Relaxed crystal structures

V3GeH2 (Ama2), relaxed in r2SCAN:
{"group": "Ama2", "cell": {"a": 4.885, "b": 6.915, "c": 6.905}, "sites": [["V", "4a", 0, 0, 0], ["V", "4b", 0.25, 0.123, 0.3558], ["V", "4b", 0.25, 0.3676, 0.1125], ["Ge", "4b", 0.25, 0.2498, 0.7403], ["H", "4a", 0, 0, 0.4894], ["H", "4b", 0.25, 0.3765, 0.3658]]}

ZrV2H4 (I41/a), relaxed in r2SCAN:
{"group": "I4_1/a", "origin": 2, "cell": {"a": 5.436, "c": 7.857}, "sites": [["Zr", "4a", 0, 0.25, 0.125], ["V", "8d", 0, 0, 0.5], ["H", "16f", 0.18, 0.4377, 0.3149]]}

Hf2GeH4 (I4/mcm), relaxed in PBE:
{"group": "I4/mcm", "cell": {"a": 6.704, "c": 5.884}, "sites": [["Hf", "8h", 0.1693, 0.6693, 0], ["Ge", "4a", 0, 0, 0.25], ["H", "16l", 0.3694, 0.8694, 0.1553]]}

VH2 (P63/mmc), relaxed in r2SCAN:
{"group": "P6_3/mmc", "cell": {"a": 2.961, "c": 14.978}, "sites": [["V", "2b", 0, 0, 0.25], ["V", "4f", "1/3", "2/3", 0.0811], ["H", "4f", "1/3", "2/3", 0.1975], ["H", "4e", 0, 0, 0.1246], ["H", "4f", "1/3", "2/3", -0.0405]]}

V3H5 (P-3m1), no spin, relaxed in r2SCAN:
{"group": "P-3m1", "cell": {"a": 2.914, "c": 14.488}, "sites": [["V", "2c", 0, 0, 0.2527], ["V", "2d", "1/3", "2/3", 0.0828], ["V", "2d", "1/3", "2/3", 0.4157], ["H", "2d", "1/3", "2/3", 0.2102], ["H", "2c", 0, 0, 0.1275], ["H", "2c", 0, 0, 0.3727], ["H", "2d", "1/3", "2/3", -0.0409], ["H", "2d", "1/3", "2/3", 0.541]]}

TaV2H (P63/mmc), relaxed in r2SCAN:
{"group": "P6_3/mmc", "cell": {"a": 5.118, "c": 8.485}, "sites": [["Ta", "4f", "1/3", "2/3", 0.072], ["V", "2a", 0, 0, 0], ["V", "6h", 0.8399, 0.6798, 0.25], ["H", "4f", "1/3", "2/3", 0.6442]]}

TaV2H2 (P-6m2), relaxed in r2SCAN:
{"group": "P-6m2", "cell": {"a": 5.218, "c": 8.489}, "sites": [["Ta", "2h", "1/3", "2/3", 0.2097], ["Ta", "2i", "2/3", "1/3", 0.3001], ["V", "2g", 0, 0, 0.2723], ["V", "3j", 0.8241, 0.1759, 0], ["V", "3k", 0.169, 0.831, 0.5], ["H", "2g", 0, 0, 0.0836], ["H", "3j", 0.2142, 0.7858, 0], ["H", "3k", 0.7859, 0.2141, 0.5]]}

HfV2H4 (I41/a), relaxed in PBE:
{"group": "I4_1/a", "origin": 2, "cell": {"a": 5.42, "c": 7.835}, "sites": [["Hf", "4a", 0, 0.25, 0.125], ["V", "8d", 0, 0, 0.5], ["H", "16f", 0.1814, 0.4331, 0.3137]]}

Hf2V4H11 (R3), relaxed in r2SCAN:
{"group": "R3", "cell": {"a": 5.465, "c": 13.908}, "sites": [["Hf", "3a", 0, 0, 0.123], ["Hf", "3a", 0, 0, 0.876], ["V", "3a", 0, 0, 0.5092], ["V", "9b", 0.6528, 0.8252, 0.3354], ["H", "3a", 0, 0, 0.2679], ["H", "3a", 0, 0, 0.3876], ["H", "9b", 0.7951, 0.5858, 0.3344], ["H", "9b", 0.0498, 0.349, 0.4588], ["H", "9b", 0.9609, 0.6722, 0.5441]]}

HfV2H (P63/mmc), relaxed in PBE:
{"group": "P6_3/mmc", "cell": {"a": 5.247, "c": 8.782}, "sites": [["Hf", "4f", "1/3", "2/3", 0.0734], ["V", "2a", 0, 0, 0], ["V", "6h", 0.8409, 0.6818, 0.25], ["H", "4f", "1/3", "2/3", 0.6476]]}

Ta4V8H5 (P-6m2), relaxed in r2SCAN:
{"group": "P-6m2", "cell": {"a": 5.135, "c": 8.487}, "sites": [["Ta", "2h", "1/3", "2/3", 0.1827], ["Ta", "2i", "2/3", "1/3", 0.3067], ["V", "2g", 0, 0, 0.253], ["V", "3j", 0.8409, 0.1591, 0], ["V", "3k", 0.1686, 0.8314, 0.5], ["H", "2i", "2/3", "1/3", 0.0976], ["H", "3k", 0.5469, 0.4531, 0.5]]}
